Relaxed structures from a DFT study of an O vacancy holding one H in amorphous In-Ga-Zn oxide (In:Ga:Zn = 3:2:1)

They can include metastable forms and reference structures, such as a clean host or a free molecule. Learned potentials proposed many of the starting structures, and made any amorphous part.

A periodic cell (Ga24HIn36O101Zn12, charge +1), relaxed in HSE06:
174
Lattice="13.0278 0 0 0 13.0278 0 0 0 13.0278" pbc="T T T"
O 7.712 5.762 0.045
Ga 2.65 5.651 0.136
O 8.644 10.544 0.115
In 6.224 11.066 0.152
In 3.81 0.905 0.387
O 7 2.852 0.354
O 8.918 0.965 0.705
O 9.68 8.141 0.707
In 12.623 5.068 0.81
O 4.359 6.087 0.754
Ga 10.435 9.838 0.846
O 3.971 3.043 0.945
O 11.04 11.574 0.874
O 5.763 12.92 1.143
Ga 2.888 10.571 1.159
O 1.136 10.073 1.264
O 1.66 4.819 1.372
In 7.651 8.322 1.388
In 10.284 2.366 1.51
Zn 7.601 4.587 1.628
O 0.34 12.913 1.555
O 3.528 8.676 1.842
In 7.316 1.297 1.945
O 6.461 10.055 1.937
O 11.597 3.817 1.963
Ga 2.581 3.329 2.151
O 3.145 0.662 2.329
O 1.072 2.359 2.334
O 12.274 6.593 2.279
In 12.63 11.122 2.301
Ga 4.882 6.076 2.541
O 8.566 2.982 2.584
O 8.915 5.794 2.587
In 10.346 7.323 2.58
O 11.256 9.519 2.6
O 3.913 11.074 2.608
O 6.037 4.708 2.832
Ga 4.979 9.398 2.817
Ga 1.386 0.6 2.906
O 5.953 7.6 2.917
O 11.242 1.373 3.031
In 4.852 12.864 3.209
O 8.633 8.532 3.259
O 8.422 0.006 3.451
Zn 2.742 7.847 3.502
O 6.059 1.538 3.583
In 12.571 2.957 3.632
O 3.504 6.105 3.727
O 3.383 3.219 3.825
O 1.167 11.627 3.799
Ga 10.198 0.264 4.008
In 9.157 4.369 4.043
O 11.37 11.845 4.168
In 5.457 3.393 4.338
In 12.793 6.435 4.297
O 0.688 4.571 4.424
O 4.057 9.212 4.44
Zn 2.906 11.035 4.418
Zn 7.719 11.455 4.352
In 7.355 7.479 4.482
O 1.119 8.019 4.455
O 0.663 1.105 4.624
O 11.081 4.16 4.67
O 10.986 7.621 4.742
In 10.767 9.757 4.713
O 5.884 11.686 4.747
Zn 7.841 1.474 5.01
O 3.623 12.886 5.022
In 2.615 4.684 5.113
O 7.485 3.605 5.199
O 8.628 6.074 5.369
O 9.074 10.703 5.43
In 12.996 12.169 5.443
O 9.717 1.207 5.501
In 2.253 1.218 5.969
O 6.866 8.92 5.987
O 12.503 10.193 6.078
O 4.497 4.015 6.158
In 1.231 9.027 6.191
In 4.885 9.691 6.245
Ga 5.212 12.903 6.178
O 6.181 6.3 6.333
O 6.53 1.095 6.354
Ga 11.597 4.37 6.4
Ga 7.508 5.01 6.467
O 12.461 6.034 6.498
O 2.768 10.367 6.487
O 2.449 6.142 6.614
In 10.171 6.94 6.642
O 12.156 2.761 7.014
O 1.986 3.017 7.01
Zn 10.626 1.463 7.145
Zn 4.361 5.986 7.077
O 1.104 12.773 7.084
O 10.112 4.928 7.303
O 10.256 8.926 7.304
In 8.506 10.131 7.327
O 3.863 0.831 7.359
O 5.11 11.43 7.392
Ga 6.681 7.781 7.53
Ga 0.958 6.285 7.685
O 4.775 7.993 7.712
Zn 7.251 1.934 7.889
In 3.965 2.98 7.93
O 8.348 7.028 7.893
O 0.551 8.14 7.92
O 7.501 4.092 8.024
Zn 11.932 9.52 7.981
In 3.078 11.909 8.007
Ga 0.5 3.064 8.199
O 11.207 0.03 8.322
O 9.095 1.821 8.406
O 7.97 11.81 8.457
O 7.083 9.267 8.657
O 0.6 4.847 8.837
O 4.459 4.978 8.866
In 9.421 3.872 9.011
In 0.089 12.791 9.022
O 5.757 2.319 9.098
In 6.101 11.084 9.329
O 2.536 7.068 9.363
Ga 4.029 8.226 9.391
O 12.429 10.698 9.353
In 9.418 12.941 9.423
O 0.469 1.867 9.591
O 4.037 10.006 9.567
Ga 8.596 7.151 9.703
O 1.95 12.137 9.658
O 3.223 2.385 9.799
In 6.354 4.336 9.762
O 11.233 3.519 9.872
Zn 1.028 8.135 10.012
O 9.802 5.799 10.121
O 4.662 12.481 10.111
Ga 4.651 1.269 10.191
O 7.013 6.379 10.222
Ga 3.545 5.733 10.294
O 12.391 7.318 10.389
In 12.151 5.294 10.461
O 8.089 3.612 10.772
O 9.251 8.461 10.803
O 9.938 11.345 10.829
O 4.543 7.242 10.935
In 1.696 2.919 11.085
Ga 12.592 10.409 11.119
In 3.053 11.09 11.068
O 8.552 0.656 11.188
O 1.319 9.678 11.233
O 6.873 10.744 11.239
Ga 8.61 10.1 11.275
In 11.62 2.198 11.421
O 2.629 4.788 11.52
O 5.403 4.752 11.614
O 12.916 12.252 11.627
Zn 10.936 7.752 11.718
H 12.11 12.81 11.686
O 5.028 1.69 11.924
O 13.009 3.887 11.915
In 9.333 5.084 12.05
Ga 6.354 6.417 11.952
Ga 8.286 2.233 12.069
O 1.929 1.511 12.527
O 11.229 5.915 12.468
O 11.87 9.346 12.47
O 9.896 3.151 12.599
In 9.668 12.458 12.626
O 2.097 7.349 12.706
O 4.204 10.197 12.736
Ga 5.314 3.343 12.767
Ga 1.01 0.017 12.933
O 6.28 8.031 12.877
In 4.141 8.092 12.914
O 2.629 12.087 12.933
Zn 0.78 8.698 13.017

A periodic cell (Ga24HIn36O101Zn12, charge +1), relaxed in r2SCAN:
174
Lattice="13.0278 0 0 0 13.0278 0 0 0 13.0278" pbc="T T T"
Zn 0.711 8.616 0.004
Ga 2.771 5.513 0.196
O 7.562 5.973 0.232
O 8.467 10.128 0.23
In 6.239 10.966 0.244
In 3.76 0.839 0.318
O 8.94 1.009 0.387
O 7.033 2.892 0.354
O 9.747 7.892 0.63
In 12.878 5.238 0.796
O 4.431 6.085 0.783
Ga 10.312 9.752 0.814
O 4.03 2.975 0.939
O 10.861 11.517 0.98
O 5.718 12.883 1.108
Ga 2.802 10.579 1.192
In 7.631 8.217 1.272
O 1.062 10.008 1.28
In 10.303 2.408 1.443
O 1.8 4.659 1.437
O 0.262 12.873 1.524
H 12.87 2.897 1.589
Zn 7.524 4.458 1.578
O 12.085 3.521 1.68
In 7.359 1.186 1.784
O 3.478 8.704 1.879
O 9.442 5.393 2.125
Ga 2.672 3.101 2.211
O 6.513 10.156 2.21
O 3.098 0.754 2.312
In 12.54 11.061 2.283
O 12.35 6.499 2.375
O 1.044 2.29 2.451
O 8.575 2.862 2.56
Ga 4.897 6.05 2.586
In 10.41 7.274 2.61
O 11.129 9.429 2.572
O 3.848 11.117 2.619
Ga 1.332 0.473 2.911
O 5.846 7.641 2.926
Ga 4.93 9.431 2.877
O 11.175 1.413 3.034
O 6.174 4.795 2.99
O 8.551 8.185 3.146
In 4.823 12.928 3.195
O 8.398 12.891 3.2
O 6.137 1.558 3.484
Zn 2.711 7.824 3.496
O 3.495 6.09 3.745
Zn 7.545 11.207 3.847
O 1.138 11.66 3.796
Ga 10.121 0.156 3.868
In 12.569 2.838 3.887
O 3.46 3.15 3.891
In 9.102 4.34 3.948
O 11.354 11.798 4.115
In 12.807 6.383 4.404
O 1.091 8.012 4.443
In 5.553 3.346 4.455
O 0.679 4.506 4.516
In 7.194 7.435 4.529
O 3.981 9.233 4.485
Zn 2.883 11.064 4.454
O 11.044 4.154 4.631
O 0.574 1.068 4.678
O 11.018 7.61 4.741
O 5.872 11.763 4.711
In 10.713 9.747 4.757
Zn 7.754 1.289 4.889
O 3.561 12.915 5.002
In 2.635 4.661 5.121
O 8.885 10.664 5.147
O 8.683 6.098 5.224
O 7.575 3.608 5.256
O 9.598 1.028 5.4
In 12.924 12.173 5.495
In 2.197 1.205 6.016
O 6.809 8.919 6.004
O 12.483 10.199 6.076
O 6.347 1.277 6.216
O 4.483 4.072 6.196
In 1.232 9.049 6.169
Ga 5.167 12.914 6.153
In 4.821 9.668 6.317
Ga 11.413 4.353 6.429
O 6.298 6.295 6.373
Ga 7.735 5.028 6.522
O 2.747 10.395 6.545
O 12.33 5.993 6.588
O 2.425 6.158 6.61
In 10.159 6.995 6.633
Zn 10.533 1.422 7.011
O 12.069 2.743 6.953
O 1.886 3.01 7.052
Zn 4.397 5.978 7.069
O 10.182 9.078 7.075
In 8.354 10.262 7.122
O 1.07 12.76 7.141
O 9.873 4.897 7.272
O 3.82 0.827 7.377
O 5.102 11.455 7.383
Ga 6.716 7.781 7.605
Ga 0.948 6.284 7.714
Zn 7.178 2.043 7.762
O 4.771 7.933 7.753
In 3.878 2.997 7.934
O 0.486 8.145 7.852
O 8.419 7.046 7.98
Zn 11.829 9.557 7.955
O 7.433 4.13 8.069
In 3.056 11.939 8.092
O 11.183 12.977 8.144
O 9.03 1.836 8.242
Ga 0.356 3.077 8.234
O 7.904 11.906 8.379
O 7.064 9.345 8.605
O 0.615 4.85 8.877
O 4.355 4.993 8.882
O 5.671 2.321 9.022
In -0.001 12.76 9.085
In 9.321 3.814 9.155
In 6.084 11.104 9.332
In 9.419 12.975 9.316
O 2.411 7.099 9.354
Ga 3.961 8.211 9.402
O 12.387 10.63 9.384
O 0.309 1.858 9.648
O 4.004 9.994 9.566
O 11.276 3.609 9.707
O 1.868 12.113 9.739
O 3.137 2.328 9.791
In 6.254 4.349 9.773
Ga 8.592 7.086 9.836
Zn 0.883 8.274 9.875
O 4.573 12.473 10.041
Ga 4.614 1.264 10.138
O 12.217 7.415 10.091
O 6.907 6.448 10.216
Ga 3.388 5.75 10.269
In 12.075 5.39 10.458
O 9.711 5.774 10.519
O 7.888 3.367 10.654
O 9.216 8.56 10.755
O 9.772 11.499 10.919
O 9.694 1.245 10.965
O 4.409 7.224 10.97
In 1.656 2.91 11.087
In 3.03 11.064 11.105
Ga 12.643 10.509 11.184
O 1.307 9.613 11.271
O 6.853 10.901 11.274
In 11.606 2.379 11.384
Ga 8.56 10.177 11.358
Zn 10.963 7.926 11.506
O 2.673 4.726 11.555
O 12.661 12.332 11.616
O 5.41 4.753 11.662
O 5.034 1.636 11.879
O 0.003 3.998 11.871
Ga 6.256 6.464 11.967
Ga 8.491 2.387 12.058
In 10.484 12.793 12.439
O 11.584 6.19 12.494
O 11.836 9.398 12.474
O 1.839 1.521 12.574
Ga 5.346 3.276 12.724
O 9.908 3.521 12.684
Ga 0.849 0.011 12.839
In 9.579 5.639 12.808
O 6.153 8.166 12.824
O 4.159 10.209 12.793
O 1.994 7.192 12.868
In 4.013 8.088 12.949
O 2.507 12.075 12.94

A periodic cell (Ga24HIn36O101Zn12, charge +1), relaxed in HSE06:
174
Lattice="13.0278 0 0 0 13.0278 0 0 0 13.0278" pbc="T T T"
Ga 2.754 5.538 0.163
O 7.576 5.95 0.226
O 8.487 10.128 0.232
In 6.226 10.985 0.237
In 3.739 0.851 0.315
O 8.958 1.024 0.446
O 7.016 2.875 0.356
O 9.745 7.892 0.641
In 12.849 5.223 0.815
O 4.411 6.086 0.784
Ga 10.336 9.747 0.791
O 3.999 2.977 0.913
O 10.897 11.507 0.937
O 5.732 12.889 1.109
Ga 2.812 10.585 1.177
In 7.646 8.258 1.264
O 1.071 10.024 1.268
O 1.78 4.694 1.409
In 10.275 2.421 1.474
O 0.282 12.872 1.515
H 12.854 2.882 1.588
Zn 7.532 4.462 1.586
O 12.075 3.503 1.677
In 7.362 1.188 1.799
O 3.482 8.711 1.878
Ga 2.651 3.149 2.183
O 9.423 5.397 2.171
O 6.504 10.143 2.169
O 3.101 0.734 2.3
In 12.542 11.071 2.261
O 1.048 2.302 2.438
O 12.322 6.483 2.393
O 8.557 2.871 2.588
Ga 4.884 6.064 2.582
In 10.394 7.272 2.608
O 11.136 9.44 2.568
O 3.858 11.12 2.599
Ga 1.34 0.487 2.897
Ga 4.932 9.435 2.868
O 11.176 1.433 3.049
O 6.149 4.8 2.969
O 5.83 7.645 2.956
O 8.537 8.179 3.139
In 4.822 12.93 3.179
O 8.408 12.914 3.239
O 6.12 1.56 3.48
Zn 2.717 7.84 3.509
O 3.484 6.099 3.742
O 3.46 3.193 3.842
O 1.142 11.656 3.783
Ga 10.138 0.178 3.893
In 12.579 2.843 3.884
Zn 7.567 11.233 3.893
In 9.104 4.342 3.972
O 11.358 11.804 4.113
In 5.536 3.357 4.409
In 12.801 6.395 4.403
Zn 2.897 11.072 4.434
O 0.676 4.514 4.498
In 7.194 7.447 4.524
O 1.1 8.001 4.475
O 3.987 9.266 4.484
O 0.596 1.069 4.661
O 11.033 4.121 4.654
O 10.989 7.611 4.742
In 10.72 9.743 4.742
O 5.872 11.778 4.681
Zn 7.761 1.286 4.895
O 3.568 12.918 4.996
In 2.632 4.66 5.101
O 7.542 3.618 5.241
O 8.898 10.629 5.177
O 8.65 6.09 5.254
O 9.615 1.03 5.425
In 12.944 12.159 5.461
In 2.194 1.175 6.022
O 6.792 8.911 5.995
O 12.472 10.197 6.059
Ga 5.175 12.898 6.14
O 6.382 1.224 6.238
O 4.478 4.041 6.174
In 1.216 9.06 6.179
In 4.806 9.646 6.33
Ga 11.428 4.362 6.439
O 6.26 6.3 6.366
Ga 7.653 5.025 6.505
O 12.346 6 6.545
O 2.419 6.114 6.614
In 10.127 6.986 6.636
O 2.739 10.382 6.554
Zn 10.544 1.419 7.045
O 12.073 2.756 6.971
O 1.912 2.984 7.028
Zn 4.374 5.966 7.076
O 10.179 9.049 7.103
O 1.05 12.748 7.118
In 8.373 10.242 7.152
O 9.932 4.931 7.324
O 3.821 0.812 7.366
O 5.101 11.436 7.367
Ga 6.703 7.784 7.592
Ga 0.923 6.267 7.683
Zn 7.181 2.035 7.772
O 4.768 7.938 7.758
O 0.498 8.129 7.845
In 3.892 2.986 7.923
O 8.391 7.056 7.987
Zn 11.831 9.552 7.952
O 7.448 4.138 8.064
In 3.072 11.934 8.076
Ga 0.398 3.059 8.206
O 11.179 13.002 8.214
O 9.029 1.841 8.256
O 7.932 11.875 8.412
O 7.043 9.352 8.584
O 0.575 4.838 8.839
O 4.375 4.982 8.879
O 5.676 2.329 9.027
In 0.009 12.765 9.093
In 9.325 3.802 9.155
In 6.09 11.102 9.337
In 9.41 12.985 9.349
O 2.449 7.098 9.357
Ga 3.984 8.209 9.42
O 12.387 10.631 9.371
O 0.355 1.859 9.61
O 4.032 9.988 9.59
O 1.882 12.091 9.7
O 3.151 2.346 9.784
O 11.229 3.584 9.819
In 6.269 4.359 9.771
Ga 8.577 7.109 9.841
Zn 0.91 8.237 9.879
O 4.586 12.478 10.019
Ga 4.614 1.267 10.133
O 12.262 7.361 10.109
O 6.91 6.445 10.234
Ga 3.418 5.746 10.268
In 12.084 5.355 10.476
O 9.727 5.845 10.549
O 7.903 3.443 10.674
O 9.213 8.594 10.735
O 9.797 11.52 10.947
O 9.548 1.233 10.992
O 4.426 7.218 10.979
In 1.646 2.901 11.07
In 3.022 11.059 11.089
O 1.308 9.617 11.248
Ga 12.638 10.502 11.165
O 6.862 10.906 11.285
Ga 8.581 10.206 11.37
In 11.576 2.373 11.491
O 2.659 4.732 11.534
Zn 10.96 7.899 11.462
O 12.702 12.309 11.592
O 5.406 4.742 11.659
O 5.015 1.625 11.88
O 0.015 3.99 11.876
Ga 6.264 6.443 11.982
Ga 8.466 2.403 12.07
O 11.836 9.374 12.442
In 10.501 12.842 12.445
O 1.837 1.509 12.544
O 11.578 6.164 12.515
Ga 5.335 3.266 12.719
O 9.874 3.533 12.729
Ga 0.852 0.002 12.824
In 9.571 5.642 12.784
O 2.023 7.226 12.845
O 6.162 8.134 12.846
O 4.16 10.204 12.781
O 2.523 12.077 12.917
In 4.034 8.089 12.957
Zn 0.726 8.639 13.009

A periodic cell (Ga24HIn36O101Zn12, charge +1), relaxed in r2SCAN:
174
Lattice="13.0278 0 0 0 13.0278 0 0 0 13.0278" pbc="T T T"
Zn 0.674 8.682 0.005
Ga 2.674 5.62 0.165
O 7.548 5.954 0.223
O 8.495 10.087 0.255
In 6.207 10.953 0.282
In 3.725 0.821 0.381
O 8.948 1.029 0.447
O 7.018 2.871 0.379
O 9.785 7.837 0.64
O 4.377 6.092 0.752
Ga 10.329 9.717 0.865
O 3.991 2.957 0.977
In 12.778 5.139 1.051
O 10.818 11.497 1.106
O 5.714 12.877 1.148
Ga 2.787 10.55 1.237
In 7.626 8.178 1.289
O 1.038 10.008 1.336
O 1.763 4.714 1.413
In 10.284 2.5 1.524
Zn 7.505 4.468 1.603
O 0.248 12.861 1.591
In 7.346 1.186 1.838
O 3.471 8.675 1.892
O 11.709 3.812 2.061
Ga 2.623 3.163 2.227
O 9.283 5.51 2.212
O 6.487 10.127 2.209
O 3.091 0.672 2.355
O 1.049 2.304 2.4
O 12.37 6.635 2.448
In 12.543 11.065 2.393
O 8.515 2.883 2.615
Ga 4.848 6.056 2.559
O 11.135 9.404 2.607
In 10.398 7.298 2.692
O 3.826 11.074 2.672
O 11.181 1.314 2.942
O 6.085 4.762 2.924
O 5.857 7.605 2.921
Ga 4.916 9.403 2.899
Ga 1.305 0.516 2.955
O 8.384 12.809 3.119
O 8.541 8.261 3.163
In 4.834 12.873 3.224
Zn 2.704 7.814 3.545
O 6.122 1.534 3.563
O 3.465 6.061 3.738
Ga 10.08 0.134 3.81
In 12.552 2.885 3.756
O 3.407 3.13 3.922
Zn 7.563 11.193 3.882
O 1.097 11.692 3.891
In 9.14 4.357 3.979
O 11.306 11.776 4.113
In 5.502 3.382 4.409
O 0.675 4.544 4.507
In 12.8 6.41 4.476
In 7.201 7.452 4.539
O 1.107 8.016 4.516
O 4.003 9.174 4.511
Zn 2.836 11.077 4.504
O 0.563 1.135 4.684
O 11.036 4.158 4.716
O 10.999 7.624 4.809
In 10.728 9.768 4.819
O 5.877 11.68 4.759
Zn 7.745 1.462 4.916
O 3.629 12.894 5.024
O 7.533 3.633 5.232
In 2.608 4.659 5.174
O 8.658 6.115 5.249
O 8.889 10.671 5.202
O 9.576 1.145 5.276
In 12.784 12.281 5.591
In 2.268 1.226 5.922
O 6.842 8.907 6.045
O 12.512 10.19 6.09
O 4.517 4.093 6.188
In 1.261 9.087 6.216
Ga 5.235 12.904 6.181
O 6.48 1.185 6.335
In 4.871 9.701 6.303
O 6.305 6.291 6.43
Ga 11.415 4.359 6.49
Ga 7.712 5.006 6.533
O 2.818 10.382 6.574
O 12.332 6.006 6.676
O 2.434 6.174 6.656
In 10.136 7.002 6.675
Zn 10.577 1.406 6.874
O 12.125 2.76 6.948
O 1.986 3.045 6.975
Zn 4.405 5.992 7.093
O 10.185 9.079 7.131
O 1.291 12.734 7.065
In 8.382 10.274 7.173
O 9.827 4.904 7.261
O 11.529 12.786 7.253
O 3.889 0.869 7.35
O 5.15 11.461 7.438
Ga 6.732 7.784 7.644
Ga 0.967 6.328 7.779
O 4.799 7.948 7.786
Zn 7.289 1.919 7.891
In 3.969 2.975 7.91
O 0.499 8.196 7.925
Zn 11.866 9.591 7.941
O 8.424 7.039 8.045
Ga 0.481 3.143 8.12
O 7.443 4.054 8.077
In 3.096 11.991 8.095
O 9.2 1.75 8.312
O 8.002 11.916 8.471
O 7.09 9.361 8.649
In 0.007 12.722 8.793
O 0.721 4.845 8.917
O 4.382 4.966 8.897
O 5.726 2.268 9.071
In 9.306 3.887 9.149
O 2.425 7.115 9.383
Ga 3.989 8.202 9.43
O 12.214 10.754 9.399
In 6.085 11.095 9.378
In 9.582 12.921 9.351
O 0.418 1.84 9.478
O 11.3 3.712 9.452
H 11.401 0.34 9.624
O 4.036 9.974 9.659
O 1.804 12.079 9.703
O 3.187 2.36 9.784
In 6.273 4.285 9.809
Ga 8.609 7.04 9.894
Zn 0.893 8.268 9.958
O 4.539 12.472 10.045
Ga 4.621 1.259 10.177
O 6.932 6.365 10.247
O 12.274 7.326 10.188
Ga 3.382 5.721 10.26
O 7.932 3.219 10.625
In 12.123 5.298 10.552
O 9.735 5.731 10.583
In 11.714 2.156 10.717
O 9.236 8.515 10.798
O 4.438 7.171 10.978
O 9.696 11.478 10.97
In 1.703 2.875 11.082
In 2.981 11.079 11.107
O 9.922 1.252 11.179
Ga 12.553 10.643 11.189
O 1.199 9.711 11.27
O 6.84 10.882 11.322
Ga 8.523 10.101 11.39
O 2.53 4.781 11.544
Zn 11.008 7.887 11.553
O 12.867 3.583 11.747
O 5.38 4.693 11.672
O 12.503 12.437 11.82
O 4.994 1.606 11.929
Ga 6.226 6.427 11.977
Ga 8.548 2.443 12.144
O 1.842 1.448 12.527
O 11.781 9.453 12.465
O 11.685 6.065 12.559
In 10.299 12.654 12.58
Ga 5.321 3.246 12.777
O 9.866 3.575 12.787
O 2.011 7.314 12.786
O 6.169 8.154 12.815
O 4.147 10.221 12.813
In 9.614 5.661 12.908
In 4.037 8.114 12.942
Ga 0.85 13.001 12.93
O 2.483 12.033 12.972

A periodic cell (Ga24HIn36O101Zn12, charge +1), relaxed in HSE06:
174
Lattice="13.0278 0 0 0 13.0278 0 0 0 13.0278" pbc="T T T"
Ga 2.67 5.626 0.136
O 7.573 5.889 0.21
In 6.104 11.019 0.232
O 8.562 10.093 0.252
In 3.686 0.847 0.382
O 7.012 2.838 0.386
O 8.98 1.051 0.479
O 9.783 7.83 0.655
O 4.358 6.088 0.764
Ga 10.368 9.709 0.846
O 3.96 2.97 0.946
In 12.767 5.218 1.107
O 10.876 11.485 1.079
O 5.723 12.911 1.148
Ga 2.784 10.55 1.208
In 7.622 8.296 1.269
O 1.034 10.027 1.31
O 1.742 4.754 1.393
In 10.286 2.557 1.544
Zn 7.51 4.47 1.607
O 0.276 12.865 1.593
In 7.37 1.192 1.857
O 3.447 8.677 1.876
O 11.749 3.823 2.049
O 6.404 10.036 2.007
Ga 2.611 3.22 2.2
O 9.301 5.517 2.246
O 3.099 0.662 2.351
O 1.069 2.324 2.404
In 12.557 11.078 2.387
O 12.335 6.676 2.497
O 8.519 2.899 2.635
Ga 4.837 6.07 2.568
O 11.139 9.422 2.616
O 3.845 11.089 2.617
In 10.359 7.322 2.71
Ga 1.319 0.539 2.948
O 11.21 1.366 2.936
O 6.072 4.772 2.912
Ga 4.901 9.402 2.86
O 5.814 7.615 2.983
O 8.443 12.844 3.14
O 8.511 8.279 3.15
In 4.843 12.886 3.204
O 6.128 1.548 3.566
Zn 2.699 7.83 3.551
In 12.574 2.912 3.747
O 3.452 6.077 3.744
Ga 10.134 0.202 3.821
O 3.419 3.188 3.871
O 1.101 11.676 3.891
In 9.135 4.385 3.995
O 11.313 11.799 4.106
Zn 7.685 11.412 4.181
In 5.49 3.401 4.377
O 0.668 4.571 4.505
In 12.78 6.433 4.503
In 7.198 7.481 4.535
O 3.99 9.253 4.493
Zn 2.86 11.075 4.465
O 1.114 8.005 4.557
O 0.597 1.134 4.67
O 11.027 4.16 4.712
O 5.899 11.727 4.718
O 10.965 7.651 4.829
In 10.76 9.785 4.806
Zn 7.763 1.544 4.941
O 3.648 12.883 5.011
O 7.519 3.652 5.229
In 2.604 4.661 5.153
O 9.595 1.177 5.287
O 8.626 6.133 5.26
O 8.96 10.645 5.355
In 12.81 12.276 5.569
In 2.279 1.188 5.925
O 6.816 8.895 6.054
O 12.495 10.188 6.091
O 4.505 4.051 6.173
In 1.243 9.104 6.228
Ga 5.248 12.891 6.174
In 4.838 9.649 6.328
O 6.54 1.116 6.359
O 6.28 6.27 6.447
Ga 11.397 4.366 6.485
Ga 7.693 5.012 6.544
O 2.817 10.34 6.613
O 12.312 6.01 6.663
O 2.428 6.125 6.663
In 10.112 6.997 6.683
Zn 10.582 1.391 6.905
O 12.112 2.78 6.949
O 1.996 3.001 6.957
O 1.324 12.694 7.04
Zn 4.391 5.954 7.101
O 11.6 12.81 7.212
O 3.908 0.851 7.335
O 9.81 4.912 7.253
O 10.196 9.013 7.253
In 8.435 10.199 7.299
O 5.155 11.431 7.413
Ga 6.707 7.76 7.634
Ga 0.953 6.309 7.764
O 4.781 7.931 7.789
Zn 7.28 1.913 7.913
In 3.963 2.955 7.903
O 0.507 8.179 7.918
O 8.391 7.025 8.05
Zn 11.887 9.561 7.968
Ga 0.492 3.127 8.086
O 7.443 4.045 8.085
In 3.115 11.972 8.077
O 9.192 1.729 8.338
O 8.016 11.857 8.54
O 7.054 9.325 8.665
In 0.024 12.705 8.759
O 0.7 4.824 8.884
O 4.38 4.932 8.901
O 5.711 2.264 9.08
In 9.287 3.899 9.156
O 0.407 1.81 9.426
O 2.432 7.099 9.375
Ga 3.99 8.188 9.439
O 12.212 10.772 9.396
In 6.071 11.068 9.381
In 9.533 12.94 9.42
O 11.26 3.72 9.454
H 11.368 0.324 9.583
O 4.041 9.959 9.664
O 1.818 12.065 9.667
O 3.169 2.33 9.765
In 6.269 4.267 9.816
Ga 8.585 7.045 9.898
Zn 0.905 8.229 9.965
O 4.549 12.458 10.027
Ga 4.607 1.243 10.173
O 12.294 7.281 10.189
Ga 3.387 5.711 10.254
O 6.934 6.326 10.26
In 11.712 2.128 10.644
O 7.935 3.208 10.63
In 12.117 5.269 10.564
O 9.738 5.767 10.595
O 9.217 8.534 10.775
O 4.432 7.153 10.969
O 9.678 11.509 11.008
In 1.697 2.862 11.06
In 2.956 11.066 11.081
O 9.938 1.264 11.212
O 1.187 9.714 11.243
Ga 12.547 10.651 11.182
O 6.83 10.873 11.333
Ga 8.526 10.115 11.411
O 2.528 4.766 11.528
Zn 10.996 7.881 11.495
O 12.86 3.537 11.668
O 5.382 4.664 11.678
O 12.507 12.433 11.818
O 4.961 1.588 11.927
Ga 6.255 6.373 11.996
Ga 8.558 2.462 12.165
O 11.778 9.433 12.431
O 1.823 1.448 12.511
O 11.696 6.044 12.567
In 10.301 12.67 12.609
Ga 5.324 3.217 12.777
O 9.839 3.607 12.824
O 2.028 7.324 12.76
O 6.179 8.079 12.803
O 4.105 10.196 12.767
In 9.623 5.688 12.919
In 4.063 8.095 12.941
O 2.491 12.041 12.942
Ga 0.849 12.995 12.923
Zn 0.692 8.695 13.007
